Relaxed point defects in BF2 (P21/c)

Each is one defect in a periodic cell, named by the atoms that it adds and removes. Nearby atoms may have rearranged, and its site needn't be the most stable one. Unless it was free, the lattice is the bulk crystal's, which may come from another functional.

One interstitial H atom (B24F48H, charge +1), loosely relaxed in r2SCAN+rVV10:
73
Lattice="4.5433 -5.4934 -7.0854 4.5433 5.4934 -7.0854 8.6335 -5.4934 3.665" pbc="T T T"
F 14.423 -3.512 -11.503
B 11.167 -2.949 -10.855
F 10.13 -3.591 -10.308
F 12.116 -2.545 -10.018
F 8.01 0.262 -9.941
B 7.049 -3.392 -9.821
B 6.731 2.53 -9.721
F 9.953 -0.841 -9.619
F 16.66 -4.596 -9.269
B 8.959 -0.134 -9.093
F 7.627 -2.816 -8.8
F 14.496 -2.952 -8.603
B 13.283 -5.325 -8.504
F 5.589 -0.95 -8.421
F 12.191 -4.753 -8.005
F 14.242 -5.646 -7.644
B 8.848 -5.252 -7.394
H 4.999 -4.579 -7.397
F 10.085 -2.932 -7.422
B 8.867 0.201 -7.411
F 12.117 -1.971 -7.154
F 7.801 0.79 -6.888
F 7.775 -4.695 -6.846
F 9.827 -5.634 -6.595
B 11.079 -2.582 -6.599
F 9.839 -0.137 -6.568
B 4.502 0.15 -6.258
F 5.723 2.524 -6.285
B 4.693 -4.874 -6.222
F 5.667 -2.989 -6.083
F 7.682 -1.959 -5.983
F 5.538 -5.608 -5.552
F 14.355 -3.611 -5.497
B 6.702 2.867 -5.456
F 5.454 -0.218 -5.401
B 6.714 -2.548 -5.325
F 12.263 -5.36 -5.117
B 10.922 -8.388 -4.946
B 11.021 -2.9 -4.912
F 3.304 -1.938 -4.802
F 3.41 3.492 -4.76
F 9.968 -3.509 -4.369
B 13.217 -5.726 -4.267
F 11.942 -8.127 -4.12
F 7.868 -5.273 -4.061
F 12.006 -2.556 -4.096
F 7.86 0.162 -3.932
F 9.869 -6.299 -3.743
B 6.665 -2.873 -3.646
F 9.918 -0.735 -3.641
B 8.829 -5.663 -3.223
F 5.648 -3.567 -3.149
B 8.857 -0.153 -3.099
F 7.6 -2.463 -2.8
F 3.345 0.535 -2.819
F 5.208 -0.752 -2.664
F 12.092 -4.707 -2.063
B 4.362 -0.019 -2.005
F 3.16 -2.537 -1.825
B 8.682 -5.35 -1.546
F 10.02 -2.979 -1.452
F 1.254 -0.708 -1.542
F 7.619 -4.741 -1.048
F 9.624 -5.699 -0.657
B 11.066 -2.777 -0.67
B 10.891 -8.093 -0.647
F 5.551 -2.814 -0.408
F 7.627 -2.005 -0.006
B 6.508 -2.533 0.469
F 3.186 -1.971 1.104
F 9.773 -3.981 1.411
F 7.826 -5.192 1.708
B 9.097 -5.157 2.032

One interstitial H atom (B24F48H, charge -1), loosely relaxed in r2SCAN+rVV10:
73
Lattice="4.5433 -5.4934 -7.0854 4.5433 5.4934 -7.0854 8.6335 -5.4934 3.665" pbc="T T T"
F 8.389 0.793 -12.586
F 9.973 -0.952 -12.369
F 14.5 -3.625 -11.588
B 11.048 -2.842 -10.998
F 10.107 -3.528 -10.34
F 12.144 -2.6 -10.259
B 6.797 2.566 -9.887
B 6.705 -2.922 -9.813
F 8.017 0.135 -9.829
F 10.06 -0.775 -9.498
F 7.724 -2.558 -9.039
B 8.983 -0.194 -8.982
F 14.618 -3.083 -8.746
B 13.231 -5.34 -8.509
F 5.744 -0.517 -8.419
F 12.168 -4.695 -8.04
F 14.151 -5.682 -7.614
B 8.941 -5.422 -7.458
F 10.119 -2.923 -7.545
B 8.876 0.131 -7.301
F 12.142 -1.978 -7.219
F 7.994 -4.646 -6.973
F 7.86 0.785 -6.771
B 11.086 -2.592 -6.697
F 9.865 -5.859 -6.597
F 9.846 -0.257 -6.466
F 5.52 -2.209 -6.398
F 5.513 2.489 -6.392
B 4.615 0.524 -6.214
B 5.001 -5.162 -6.131
F 7.739 -2.087 -6.084
H 5.959 -4.434 -5.918
F 14.34 -3.483 -5.711
B 6.54 -2.414 -5.588
F 14.319 -9.002 -5.534
B 6.3 3.261 -5.51
F 5.523 0.152 -5.311
B 10.99 -8.47 -5.025
F 12.296 -5.214 -5.031
B 10.989 -2.943 -5.024
F 3.312 -1.847 -4.992
F 9.948 -3.588 -4.509
F 11.924 -8.035 -4.195
B 13.334 -5.4 -4.207
F 11.945 -2.574 -4.187
F 7.808 -5.365 -4.002
B 6.462 -2.921 -3.959
F 7.884 0.051 -3.963
F 9.837 -6.309 -3.669
F 9.9 -0.872 -3.55
F 5.421 -3.538 -3.414
B 8.768 -5.716 -3.156
F 7.5 -2.723 -3.14
B 8.834 -0.242 -3.086
F 3.495 0.116 -2.875
F 5.507 -0.882 -2.596
F 12.086 -4.522 -2.053
B 4.468 -0.26 -2.051
F 3.213 -2.601 -1.941
B 8.677 -5.393 -1.473
F 9.776 -3.065 -1.521
F 1.18 -0.807 -1.403
F 11.693 -1.884 -1.339
F 7.63 -4.794 -0.918
B 11.005 -8.114 -0.819
B 10.775 -2.615 -0.751
F 9.662 -5.744 -0.65
F 5.572 -3.04 -0.465
F 7.553 -2.001 -0.167
B 6.531 -2.654 0.376
F 2.894 -1.799 0.933
F 7.814 -5.283 2.24
B 8.893 -5.627 2.972

One interstitial H atom (B24F48H, atomic moments summing to 0.6 μB), loosely relaxed in r2SCAN+rVV10:
73
Lattice="4.5433 -5.4934 -7.0854 4.5433 5.4934 -7.0854 8.6335 -5.4934 3.665" pbc="T T T"
B 9.036 0.171 -13.322
F 10.002 -0.231 -12.489
F 14.477 -3.55 -11.549
B 11.132 -2.927 -10.947
F 10.079 -3.537 -10.419
F 12.11 -2.589 -10.109
F 8.047 0.169 -9.919
B 6.761 -2.921 -9.811
B 6.758 2.548 -9.806
F 10.068 -0.78 -9.575
F 16.564 -4.743 -9.189
B 9.014 -0.158 -9.065
F 7.719 -2.582 -8.954
F 14.523 -2.915 -8.655
B 13.272 -5.315 -8.511
F 5.663 -0.794 -8.427
F 12.227 -4.69 -7.984
F 14.241 -5.663 -7.667
F 10.124 -2.906 -7.529
B 8.83 -5.295 -7.369
B 8.89 0.205 -7.392
H 5.046 -4.558 -7.257
F 12.142 -1.947 -7.18
F 7.774 -4.669 -6.862
F 7.838 0.819 -6.868
B 11.091 -2.578 -6.674
F 9.868 -0.124 -6.553
F 9.798 -5.626 -6.519
F 5.739 2.556 -6.378
F 5.792 -2.732 -6.308
B 4.479 0.196 -6.238
F 7.858 -1.886 -5.961
F 14.333 -9.033 -5.639
F 14.349 -3.578 -5.622
B 6.777 -2.463 -5.455
B 6.704 2.92 -5.536
F 5.452 -0.114 -5.383
F 12.257 -5.373 -5.085
F 12.22 0.131 -5.076
B 10.992 -8.435 -4.979
B 10.967 -2.963 -5.007
F 3.37 -1.954 -4.911
F 3.374 3.535 -4.92
F 9.894 -3.556 -4.495
B 13.239 -5.679 -4.241
F 11.949 -2.675 -4.163
F 11.972 -8.124 -4.132
F 7.863 -5.317 -3.936
F 7.861 0.174 -3.941
B 6.63 -2.874 -3.798
F 9.877 -6.296 -3.619
F 9.873 -0.809 -3.63
F 5.571 -3.529 -3.34
B 8.831 -5.671 -3.094
B 8.836 -0.174 -3.102
F 7.572 -2.557 -2.913
F 3.463 0.169 -2.814
F 5.482 -0.778 -2.464
F 12.047 -4.698 -2.058
B 4.424 -0.162 -1.954
F 3.189 -2.6 -1.881
F 9.984 -2.928 -1.569
B 8.725 -5.323 -1.417
F 1.109 -0.867 -1.33
F 7.689 -4.684 -0.889
B 10.953 -8.07 -0.727
B 10.959 -2.576 -0.734
F 9.689 -5.684 -0.571
F 5.598 -2.88 -0.408
F 7.619 -1.923 -0.064
B 6.569 -2.555 0.442
F 3.197 -1.934 1.02
B 8.703 -5.672 2.808
